Relaxed structures from a DFT study of these cases:
- an O vacancy with added 2 H near the interface of amorphous Al2O3 on amorphous InGa3Zn2O8
- an O vacancy near the interface of amorphous Al2O3 on amorphous InGa3Zn2O8

They can include metastable forms and reference structures, such as a clean host or a free molecule. Learned potentials proposed many of the starting structures, and made any amorphous part.

A periodic cell (Al52Ga30H2In10O157Zn20, charge +3, net moment 1 μB), relaxed in HSE06:
271
Lattice="11 0 0 0 11 0 0 0 25.3497" pbc="T T T"
O 7.875 9.386 0.195
Ga 8.345 3.967 0.258
O 0.23 9.861 0.273
In 2.478 3.919 0.495
O 5.542 7.166 0.579
Zn 3.547 0.676 0.711
Zn 7.575 0.34 0.775
Ga 9.56 9.086 0.932
Ga 5.501 5.229 0.999
Ga 3.433 7.348 0.992
O 8.941 5.508 1.145
O 5.778 3.195 1.241
O 3.653 5.477 1.156
In 10.971 6.18 1.21
O 1.498 7.701 1.16
O 8.963 2.864 1.598
O 0.306 0.973 1.732
O 2.938 2.289 1.69
Zn 10.902 2.855 1.673
O 3.262 10.083 1.731
Zn 1.417 9.68 1.89
O 8.959 10.545 2.143
O 6.258 0.35 2.206
O 0.8 4.457 2.266
O 9.866 7.797 2.287
Ga 6.019 2.088 2.646
O 5.983 5.551 2.794
Zn 8.282 6.428 2.763
O 3.94 7.816 2.754
O 7.217 8.03 3.007
Ga 10.264 0.374 3.157
Zn 8.666 3.672 3.29
Ga 5.61 7.317 3.377
Ga 3.842 9.863 3.445
Ga 2.82 2.015 3.479
In 7.27 10.015 3.49
O 0.357 9.832 3.579
O 0.928 6.715 3.821
O 7.27 2.45 3.942
O 4.636 2.552 3.874
Zn 4.779 4.59 3.919
Ga 10.696 8.07 3.934
Ga 1.264 4.816 4.042
O 2.866 0.343 4.124
O 9.994 1.859 4.261
O 8.689 5.26 4.284
Zn 2.775 7.133 4.278
O 5.408 9.732 4.387
O 1.739 2.965 4.565
O 3.093 5.22 4.647
O 8.637 10.691 4.931
O 2.947 8.9 5.007
Zn 1.592 10.319 5.094
Ga 8.302 1.533 5.208
O 5.163 7.221 5.179
Ga 5.473 2.465 5.574
O 5.909 4.268 5.617
O 10.027 8.037 5.607
Zn 10.703 2.931 5.842
O 0.518 4.725 5.787
Ga 4.594 8.849 5.969
O 6.644 1.168 6.12
In 7.812 5.007 6.185
Zn 4.82 5.852 6.426
O 8.75 2.885 6.476
In 2.431 3.898 6.505
Zn 10.753 6.36 6.563
O 4.031 2.455 6.736
In 9.108 9.58 6.683
O 0.625 10.328 6.704
O 4.528 10.447 6.986
O 7.095 9.186 7.225
O 0.962 2.496 7.42
O 9.181 5.775 7.447
Ga 6.3 10.823 7.372
O 1.315 7.095 7.474
Zn 1.577 0.658 7.685
O 3.623 5.1 7.73
O 6.329 6.001 7.659
O 4.232 8.053 7.771
Ga 0.878 8.794 7.784
O 8.853 0.28 8.064
Ga 4.444 1.937 8.441
In 8.031 2.228 8.433
O 10.122 8.898 8.45
Zn 2.891 6.73 8.637
O 6.122 1.172 8.694
Ga 3.872 9.787 8.664
In 6.187 7.832 8.755
O 3.143 0.755 8.881
Ga 5.484 4.834 8.956
O 2.065 9.495 8.956
O 7.149 3.988 9.104
Ga 0.385 2.741 9.19
Zn 8.811 5.117 9.19
O 9.658 3.22 9.473
O 5.476 9.703 9.636
O 0.251 0.902 9.724
O 4.515 3.306 9.656
O 1.646 3.951 9.794
Ga 9.602 10.955 9.751
Ga 9.5 7.919 9.855
O 4.917 6.309 9.958
O 7.78 7.357 9.98
Zn 1.909 0.061 10.331
O 10.083 6.257 10.321
Zn 6.297 0.253 10.551
O 8.227 1.009 10.575
O 2.199 6.938 10.613
Ga 3.1 3.359 10.813
O 9.794 9.481 10.947
In 0.79 5.449 11.06
O 2.964 9.873 11.377
O 2.478 1.781 11.567
In 9.158 2.621 11.571
Zn 7.82 6.326 11.685
Ga 4.425 6.384 11.722
O 10.998 3.567 11.885
Ga 2.218 8.323 11.854
O 3.559 4.688 12.028
O 5.358 1.038 12.091
O 8.25 4.471 12.124
O 6.069 6.877 12.448
Zn 3.68 0.216 12.536
O 10.317 1.195 12.836
Ga 1.119 1.567 12.838
Ga 9.86 9.078 12.758
O 3.504 7.5 12.959
O 8.511 7.825 12.982
O 0.649 8.339 12.954
O 0.716 5.649 13.199
Ga 6.213 1.905 13.407
Ga 6.748 8.245 13.506
O 1.99 0.117 13.608
Al 0.089 4.079 13.556
O 8.05 2.181 13.739
O 6.019 3.712 13.669
Zn 4.147 4.183 13.744
Al 7.859 4.124 13.788
O 6.573 10.027 13.786
O 1.306 2.917 14.068
Al 0.766 7.047 14.19
O 9.748 10.053 14.328
Ga 9.498 0.979 14.545
O 9.639 4.131 14.567
O 7.534 5.579 14.836
Al 3.746 7.522 14.756
O 4.231 5.743 15.021
O 5.841 7.62 15.121
O 5.593 1.413 15.155
O 10.381 7.273 15.23
O 3.375 9.279 15.15
Al 2.023 10.481 15.226
O 2.115 6.807 15.26
Al 6.5 10.85 15.3
O 3.319 3.461 15.517
Al 5.901 5.824 15.609
Al 8.84 6.496 15.669
Al 9.996 8.988 15.74
Al 1.564 2.55 15.821
O 8.116 0.355 15.901
O 10.596 1.944 15.874
Al 2.617 5.179 15.896
H 7.588 2.579 15.96
O 2.341 0.984 16.101
O 8.366 8.211 16.116
O 0.646 9.673 16.122
Al 4.81 2.719 16.186
O 0.931 4.31 16.196
Al 10.136 3.687 16.289
O 5.861 4.156 16.457
O 5.79 9.828 16.521
Al 6.652 8.243 16.728
O 8.005 2.792 16.812
Al 4.128 9.358 16.769
O 9.105 5.163 16.9
O 4.245 7.669 17.124
O 6.824 6.359 17.233
Al 7.369 4.519 17.323
Al 8.077 1.089 17.504
O 2.813 5.343 17.647
O 4.401 1.98 17.692
O 2.936 10.182 17.658
O 1.649 2.573 17.858
Al 1.183 9.575 17.866
Al 2.776 1.017 17.959
O 10.246 3.368 18.126
Al 3.071 7.001 18.224
Al 1.46 4.36 18.306
O 1.554 7.888 18.273
O 6.629 0.629 18.353
O 10.372 9.022 18.388
O 9.477 0.764 18.483
Al 0.032 1.793 18.493
O 6.987 8.597 18.461
O 0.997 0.226 18.623
O 0.26 5.632 18.691
Al 9.631 4.97 18.804
Al 7.367 6.964 18.969
Al 10.925 7.376 19.05
Al 5.24 1.595 19.234
O 9.072 6.66 19.181
Al 6.474 10.102 19.429
Al 9.571 10.228 19.427
O 3.509 0.954 19.693
O 4.841 9.368 19.686
O 3.634 6.799 19.879
O 6.133 6.279 20.015
O 6.13 2.986 20.138
O 2.017 4.3 20.111
O 0.491 1.971 20.254
H 9.565 3.252 20.349
O 8.054 10.124 20.261
Al 1.049 0.202 20.511
O 9.359 4.188 20.473
O 5.818 0.516 20.635
O 2.173 9.79 20.587
Al 5.035 7.829 20.676
Al 3.864 10.476 20.71
Al 6.028 4.678 20.77
O 0.41 7.432 20.751
O 10.521 10.372 20.848
Al 3.043 5.528 20.916
Al 1.384 3.076 21.241
Al 6.653 1.834 21.532
O 4.382 4.536 21.475
O 6.465 8.469 21.504
Al 1.894 8.265 21.59
Al 0.337 5.967 21.818
O 3.73 8.359 21.891
Al 7.702 9.564 21.912
O 8.31 2.339 22.069
O 7.176 4.877 22.13
O 2.043 6.322 22.12
Al 8.84 4.246 22.244
O 1.078 0.456 22.288
O 2.671 2.504 22.342
O 0.385 4.121 22.288
O 3.989 0.005 22.493
O 9.723 6.053 22.509
Al 10.705 10.202 22.64
O 9.189 9.048 22.716
Al 4.154 3.354 22.773
O 7.156 0.079 22.858
O 5.663 2.454 22.867
O 0.923 8.869 23.039
Al 2.534 0.837 23.091
O 5.042 6.428 23.224
Al 8.471 1.286 23.507
Al 6.58 5.803 23.528
Al 9.278 7.455 23.51
Al 4.283 7.941 23.501
Al 5.43 10.85 23.561
O 9.996 0.453 23.89
O 9.309 3.893 23.97
Al 0.076 3.923 24.053
O 7.632 7.118 24.051
O 5.484 9.163 24.091
O 4.082 3.486 24.5
O 2.952 8.038 24.631
O 2.116 0.507 24.722
Al 5.744 2.596 24.834
Al 1.118 8.384 24.785
O 5.129 0.883 24.935
O 7.559 1.906 24.884
O 6.652 4.6 24.867
O 0.957 5.136 24.933
O 10.366 7.631 24.893
O 0.521 2.555 25.026
Al 6.649 8.232 25.075
Al 0.411 0.727 25.247

A periodic cell (Al52Ga30H2In10O157Zn20, charge +2), relaxed in HSE06:
271
Lattice="11 0 0 0 11 0 0 0 25.3497" pbc="T T T"
Ga 8.379 3.944 0.227
O 7.879 9.38 0.206
O 0.257 9.889 0.266
In 2.476 3.902 0.498
Zn 3.562 0.673 0.699
O 5.552 7.174 0.659
Zn 7.593 0.339 0.758
Ga 9.576 9.079 0.945
Ga 5.504 5.214 0.993
Ga 3.43 7.335 1.004
O 8.971 5.48 1.147
O 5.749 3.169 1.223
O 3.656 5.465 1.161
O 1.505 7.718 1.18
In 10.992 6.179 1.263
O 8.955 2.836 1.584
O 0.317 0.969 1.741
O 2.939 2.273 1.696
Zn 10.898 2.851 1.671
O 3.277 10.08 1.724
Zn 1.423 9.712 1.896
O 8.97 10.539 2.145
O 6.27 0.339 2.189
O 0.792 4.437 2.305
O 9.864 7.791 2.323
Ga 6.019 2.076 2.634
O 5.981 5.52 2.798
Zn 8.293 6.41 2.766
O 3.929 7.806 2.77
O 7.223 8.008 3.026
Ga 10.271 0.368 3.166
Zn 8.666 3.652 3.279
Ga 5.608 7.292 3.364
Ga 3.839 9.84 3.445
Ga 2.82 1.997 3.484
In 7.271 10.001 3.484
O 0.364 9.828 3.593
O 0.925 6.699 3.832
O 7.271 2.431 3.933
O 4.639 2.53 3.875
Zn 4.775 4.57 3.928
Ga 10.704 8.066 3.959
O 2.859 0.321 4.121
Ga 1.264 4.793 4.069
O 9.992 1.85 4.272
O 8.683 5.233 4.287
Zn 2.773 7.116 4.294
O 5.408 9.718 4.382
O 1.749 2.941 4.588
O 3.092 5.204 4.658
O 8.639 10.672 4.93
O 2.945 8.885 5.02
Zn 1.599 10.313 5.122
Ga 8.295 1.514 5.211
O 5.161 7.201 5.176
Ga 5.466 2.441 5.579
O 5.902 4.245 5.625
O 10.033 8.019 5.632
O 0.515 4.7 5.806
Zn 10.69 2.91 5.871
Ga 4.598 8.828 5.972
O 6.633 1.135 6.103
In 7.805 4.976 6.194
Zn 4.809 5.84 6.435
O 8.738 2.857 6.49
In 2.425 3.865 6.53
Zn 10.747 6.334 6.589
O 4.031 2.435 6.744
In 9.115 9.573 6.698
O 0.597 10.3 6.712
O 4.53 10.424 6.984
O 7.1 9.167 7.228
O 0.951 2.475 7.447
Ga 6.299 10.803 7.377
O 9.178 5.73 7.457
O 1.31 7.071 7.491
O 3.61 5.086 7.736
O 6.319 5.985 7.666
Zn 1.521 0.617 7.753
O 4.227 8.032 7.779
Ga 0.861 8.765 7.8
O 8.866 0.263 8.07
Ga 4.441 1.916 8.45
In 8.039 2.207 8.469
O 10.112 8.879 8.485
O 6.125 1.159 8.688
Zn 2.882 6.705 8.673
Ga 3.867 9.771 8.665
In 6.185 7.814 8.769
O 3.149 0.73 8.889
O 2.053 9.498 8.942
Ga 5.481 4.821 8.969
O 7.144 3.974 9.111
Ga 0.378 2.732 9.223
Zn 8.801 5.108 9.217
O 9.653 3.204 9.511
O 5.484 9.691 9.622
O 0.263 0.872 9.715
O 4.507 3.295 9.652
O 1.631 3.953 9.816
Ga 9.607 10.926 9.767
Ga 9.493 7.907 9.906
O 4.894 6.291 9.971
O 7.777 7.321 9.991
O 10.076 6.237 10.342
Zn 1.927 0.042 10.362
Zn 6.302 0.232 10.554
O 8.226 0.99 10.56
O 2.164 6.922 10.633
Ga 3.097 3.355 10.817
O 9.787 9.466 10.988
In 0.77 5.428 11.115
O 2.994 9.824 11.364
O 2.466 1.774 11.541
In 9.136 2.588 11.629
Zn 7.836 6.293 11.725
Ga 4.439 6.363 11.754
O 10.995 3.535 11.933
Ga 2.226 8.294 11.892
O 3.564 4.668 12.041
O 5.347 1.023 12.068
O 8.231 4.448 12.167
O 6.082 6.872 12.445
Zn 3.686 0.19 12.526
O 10.315 1.139 12.838
Ga 1.1 1.584 12.816
Ga 9.864 9.073 12.818
O 3.506 7.46 12.99
O 8.523 7.8 12.999
O 0.656 8.329 12.985
O 0.652 5.644 13.242
Ga 6.202 1.874 13.402
O 1.978 0.106 13.532
Ga 6.756 8.224 13.525
O 8.045 2.12 13.631
Al 0.07 4.057 13.622
O 6.006 3.675 13.708
Al 7.849 4.062 13.842
Zn 4.131 4.152 13.766
O 6.588 10.008 13.786
O 1.308 2.895 14.075
Al 0.747 7.046 14.235
O 9.742 10.03 14.389
Ga 9.474 0.958 14.559
O 9.6 4.053 14.583
Al 3.746 7.489 14.815
O 7.533 5.544 14.874
O 4.23 5.708 15.046
O 5.55 1.362 15.116
O 5.827 7.591 15.12
O 3.374 9.29 15.09
Al 2.02 10.477 15.142
O 2.106 6.771 15.272
O 10.388 7.294 15.299
Al 6.513 10.849 15.296
O 3.327 3.431 15.513
Al 5.895 5.782 15.648
Al 8.848 6.489 15.686
Al 1.507 2.506 15.835
O 8.113 0.362 15.896
O 10.604 1.898 15.881
Al 2.595 5.124 15.898
Al 9.986 9.006 15.859
O 2.344 0.947 16.052
O 8.332 8.198 16.092
O 0.697 9.66 16.063
Al 4.846 2.704 16.153
O 0.905 4.273 16.188
Al 9.961 3.578 16.351
O 5.879 4.124 16.505
O 5.778 9.821 16.503
Al 6.645 8.235 16.69
Al 4.11 9.376 16.708
O 8.229 2.894 16.868
O 9.153 5.207 16.917
O 4.117 7.669 17.014
Al 7.469 4.45 17.239
O 6.788 6.339 17.232
Al 8.085 1.245 17.43
O 2.715 5.332 17.644
O 4.401 1.962 17.651
O 2.963 10.186 17.664
O 1.646 2.502 17.818
Al 1.208 9.616 17.786
Al 2.792 1.024 17.908
O 10.428 3.464 18.214
Al 1.282 4.325 18.218
Al 2.97 7.002 18.154
O 10.248 9.094 18.15
O 6.65 0.687 18.315
O 1.473 7.95 18.299
O 6.913 8.593 18.427
O 9.458 0.84 18.474
Al 0.04 1.797 18.549
O 0.963 0.171 18.626
O 0.25 5.74 18.725
H 7.788 4.53 18.884
Al 9.617 5.002 18.906
Al 7.306 6.952 18.904
Al 10.769 7.441 18.855
O 9.02 6.761 19.048
Al 5.235 1.623 19.19
Al 6.475 10.138 19.348
Al 9.549 10.289 19.342
O 3.503 0.956 19.658
O 4.862 9.378 19.715
O 3.634 6.8 19.767
O 1.962 4.21 20.018
O 6.112 6.303 20.023
O 6.048 3.032 20.13
O 8.042 10.074 20.215
O 0.54 1.876 20.279
Al 1.062 0.136 20.494
O 5.819 0.546 20.596
Al 5.021 7.813 20.648
O 2.213 9.737 20.613
O 9.736 4.646 20.668
Al 2.939 5.51 20.727
O 10.963 7.603 20.677
Al 3.887 10.516 20.67
Al 5.96 4.715 20.783
O 10.515 10.303 20.793
H 10.249 8.112 21.085
Al 1.399 3.029 21.222
Al 6.611 1.883 21.487
O 4.289 4.615 21.468
Al 0.032 5.723 21.515
Al 1.908 8.234 21.622
O 6.419 8.433 21.579
O 1.738 6.378 21.675
O 3.713 8.166 21.918
Al 7.68 9.534 21.879
O 8.281 2.335 21.996
O 7.181 4.867 22.098
Al 8.846 4.172 22.159
O 1.094 0.374 22.284
O 2.723 2.431 22.283
O 0.532 4.056 22.357
O 4.007 10.933 22.471
Al 10.702 10.202 22.626
O 9.801 6.062 22.718
O 9.2 8.996 22.654
O 7.159 0.045 22.844
O 5.652 2.507 22.84
Al 4.122 3.389 22.754
O 0.896 8.824 23.032
Al 2.559 0.8 23.063
O 5.058 6.337 23.385
Al 8.464 1.298 23.461
Al 6.638 5.774 23.535
Al 4.312 7.87 23.528
Al 5.444 10.797 23.549
Al 9.296 7.457 23.592
O 9.986 0.449 23.851
O 9.312 3.803 23.918
Al 0.084 3.96 24.051
O 7.639 7.114 24.095
O 5.468 9.127 24.129
O 4.061 3.479 24.487
O 2.942 7.991 24.622
O 2.131 0.529 24.705
Al 5.734 2.588 24.805
Al 1.116 8.382 24.799
O 5.121 0.871 24.888
O 7.548 1.887 24.852
O 6.686 4.577 24.879
O 0.517 2.574 25.045
O 0.956 5.145 24.994
O 10.346 7.694 24.984
Al 6.648 8.216 25.112
Al 0.429 0.744 25.241

A periodic cell (Al52Ga30H2In10O157Zn20, charge +2), relaxed in HSE06:
271
Lattice="11 0 0 0 11 0 0 0 25.3497" pbc="T T T"
Ga 8.396 3.974 0.227
O 7.893 9.373 0.19
O 0.272 9.897 0.271
In 2.482 3.896 0.496
O 5.55 7.176 0.582
Zn 3.567 0.669 0.707
Zn 7.61 0.335 0.763
Ga 9.588 9.079 0.945
Ga 5.514 5.215 0.975
Ga 3.443 7.337 1.006
O 3.668 5.465 1.136
O 8.989 5.503 1.137
O 5.765 3.164 1.208
O 1.526 7.726 1.176
In 0.016 6.186 1.278
O 8.95 2.85 1.572
O 2.953 2.271 1.693
Zn 10.894 2.85 1.688
O 3.288 10.066 1.717
O 0.32 0.969 1.756
Zn 1.429 9.722 1.908
O 8.977 10.54 2.136
O 6.274 0.336 2.182
O 0.804 4.432 2.304
O 9.876 7.797 2.322
Ga 6.024 2.074 2.627
O 5.985 5.53 2.776
Zn 8.306 6.412 2.768
O 3.951 7.798 2.763
O 7.228 8.01 3
Ga 10.268 0.364 3.183
Zn 8.67 3.645 3.286
Ga 5.623 7.295 3.382
Ga 3.849 9.835 3.442
Ga 2.828 1.998 3.484
In 7.277 10 3.482
O 0.369 9.828 3.599
O 0.93 6.697 3.807
O 7.276 2.425 3.924
O 4.646 2.53 3.866
Zn 4.786 4.572 3.918
Ga 10.711 8.066 3.963
O 2.864 0.315 4.106
Ga 1.274 4.789 4.069
O 9.988 1.866 4.264
O 8.675 5.232 4.286
Zn 2.776 7.114 4.285
O 5.418 9.703 4.375
O 1.759 2.94 4.587
O 3.1 5.207 4.642
O 8.659 10.675 4.913
O 2.955 8.883 5.006
Zn 1.614 10.317 5.13
Ga 8.292 1.513 5.212
O 5.173 7.196 5.182
Ga 5.467 2.439 5.576
O 5.903 4.243 5.613
O 10.019 8.007 5.624
O 0.514 4.701 5.798
Zn 10.675 2.92 5.883
Ga 4.603 8.825 5.977
O 6.629 1.121 6.087
In 7.797 4.98 6.202
Zn 4.796 5.832 6.432
O 8.729 2.853 6.49
In 2.417 3.854 6.533
Zn 10.742 6.329 6.598
O 4.032 2.436 6.737
In 9.111 9.568 6.694
O 0.583 10.293 6.698
O 4.524 10.427 6.973
O 7.09 9.166 7.212
O 0.94 2.475 7.445
Ga 6.293 10.802 7.381
O 9.18 5.712 7.462
O 1.319 7.071 7.468
O 3.597 5.083 7.728
O 6.308 5.986 7.661
Zn 1.486 0.605 7.775
O 4.218 8.036 7.775
Ga 0.853 8.758 7.793
O 8.859 0.259 8.066
Ga 4.434 1.919 8.447
In 8.035 2.209 8.476
O 10.103 8.852 8.463
O 6.119 1.167 8.681
Zn 2.873 6.699 8.68
Ga 3.855 9.78 8.656
In 6.173 7.815 8.77
O 3.143 0.734 8.886
O 2.038 9.518 8.924
Ga 5.472 4.823 8.97
O 7.133 3.978 9.098
Ga 0.369 2.745 9.223
Zn 8.781 5.122 9.235
O 9.644 3.208 9.512
O 4.494 3.298 9.648
O 5.48 9.704 9.604
O 0.259 0.876 9.697
O 1.619 3.962 9.818
Ga 9.598 10.938 9.766
Ga 9.482 7.907 9.902
O 4.864 6.294 9.958
O 7.769 7.305 9.973
Zn 1.926 0.059 10.37
O 10.065 6.241 10.351
Zn 6.289 0.242 10.557
O 8.217 0.998 10.553
O 2.126 6.932 10.622
Ga 3.084 3.36 10.816
O 9.79 9.474 10.966
In 0.753 5.431 11.139
O 2.972 9.819 11.359
O 2.453 1.778 11.541
In 9.128 2.594 11.634
Zn 7.827 6.308 11.751
Ga 4.43 6.368 11.751
O 10.979 3.554 11.945
Ga 2.191 8.293 11.894
O 3.554 4.673 12.036
O 5.337 1.013 12.078
O 8.207 4.443 12.15
O 6.063 6.902 12.423
Zn 3.684 0.168 12.534
O 10.313 1.15 12.833
Ga 1.097 1.585 12.825
Ga 9.846 9.091 12.803
O 3.483 7.465 12.97
O 8.483 7.852 12.961
O 0.628 8.33 12.997
O 0.64 5.648 13.269
Ga 6.197 1.83 13.439
O 1.975 0.102 13.534
Ga 6.725 8.247 13.544
O 8.039 2.111 13.626
Al 0.048 4.063 13.644
O 5.99 3.643 13.719
Zn 4.117 4.13 13.76
Al 7.835 4.066 13.834
O 6.564 10.035 13.819
O 1.287 2.893 14.083
Al 0.705 7.051 14.269
O 9.715 10.06 14.365
Ga 9.456 0.986 14.562
O 9.573 4.034 14.594
O 7.534 5.585 14.774
Al 3.753 7.49 14.781
O 4.206 5.7 15.02
O 5.758 7.613 15.089
O 3.361 9.287 15.101
Al 2.002 10.472 15.145
O 5.543 1.337 15.153
O 2.097 6.793 15.282
O 10.313 7.301 15.296
Al 6.514 10.818 15.362
O 3.309 3.425 15.512
Al 5.897 5.778 15.581
Al 1.475 2.516 15.844
Al 8.734 6.535 15.761
Al 9.937 9.02 15.815
O 8.111 0.396 15.918
O 10.573 1.923 15.908
Al 2.586 5.128 15.887
O 2.3 0.946 16.057
O 8.286 8.271 16.112
O 0.658 9.662 16.055
Al 4.841 2.712 16.151
O 0.885 4.291 16.184
Al 9.914 3.617 16.373
O 5.865 4.125 16.492
O 5.79 9.783 16.582
Al 4.108 9.364 16.71
Al 6.622 8.137 16.816
O 8.198 2.971 16.911
O 9.14 5.263 16.97
O 6.806 6.33 17.069
O 4.146 7.672 17.074
Al 7.411 4.556 17.308
Al 8.082 1.311 17.43
O 4.372 1.971 17.648
O 2.686 5.329 17.641
O 2.956 10.187 17.662
O 1.632 2.516 17.819
Al 1.187 9.622 17.771
Al 2.772 1.028 17.894
Al 2.943 6.997 18.129
O 10.428 3.504 18.229
Al 1.232 4.348 18.203
O 10.256 9.113 18.209
O 6.642 0.735 18.308
O 1.468 7.961 18.279
O 9.455 0.891 18.475
Al 0.037 1.828 18.543
O 6.955 8.609 18.515
O 0.952 0.177 18.624
O 0.214 5.777 18.746
H 7.806 4.538 18.945
Al 9.57 5.047 18.939
Al 10.787 7.48 18.906
Al 5.213 1.641 19.174
O 9.03 6.833 19.284
Al 6.487 10.195 19.317
Al 9.585 10.352 19.339
O 3.491 0.957 19.658
Al 7.428 7.372 19.677
O 3.559 6.802 19.767
O 4.912 9.376 19.798
O 1.918 4.22 20.027
O 6.038 6.276 19.974
O 6.044 3.028 20.115
O 8.065 10.179 20.208
O 0.539 1.873 20.278
Al 1.085 0.142 20.486
O 5.806 0.555 20.588
Al 4.949 7.744 20.575
O 2.237 9.739 20.625
O 9.774 4.614 20.69
Al 5.957 4.706 20.747
Al 2.927 5.483 20.73
O 0.116 7.674 20.708
Al 3.893 10.531 20.677
O 10.53 10.322 20.809
H 10.41 8.187 21.123
Al 1.403 3.011 21.225
O 6.796 8.2 21.239
O 4.29 4.589 21.443
Al 6.61 1.891 21.46
Al 0.083 5.673 21.538
Al 1.911 8.216 21.605
O 1.779 6.344 21.741
Al 7.77 9.547 21.842
O 3.767 8.153 21.907
O 8.284 2.303 21.989
Al 8.855 4.116 22.138
O 7.207 4.854 22.052
O 1.118 0.392 22.28
O 2.744 2.425 22.275
O 0.553 4.024 22.383
O 4.019 10.931 22.478
Al 10.746 10.222 22.635
Al 4.137 3.383 22.746
O 9.862 6.088 22.709
O 9.249 9.006 22.654
O 5.665 2.49 22.835
O 7.168 10.991 22.819
O 0.937 8.841 23.042
Al 2.576 0.807 23.071
O 5.111 6.325 23.296
Al 8.467 1.264 23.452
Al 6.681 5.754 23.504
Al 4.322 7.823 23.528
Al 5.456 10.794 23.54
Al 9.343 7.461 23.586
O 10.001 0.449 23.85
O 9.311 3.815 23.907
O 5.549 9.081 23.982
Al 0.085 3.959 24.066
O 7.673 7.109 24.05
O 4.077 3.469 24.481
O 2.971 7.992 24.619
O 2.139 0.54 24.71
O 7.547 1.851 24.832
Al 5.745 2.566 24.801
Al 1.137 8.392 24.803
O 5.127 0.845 24.888
O 6.706 4.58 24.865
O 0.963 5.144 25.002
O 10.369 7.704 24.99
O 0.513 2.575 25.061
Al 6.682 8.205 25.069
Al 0.438 0.749 25.257
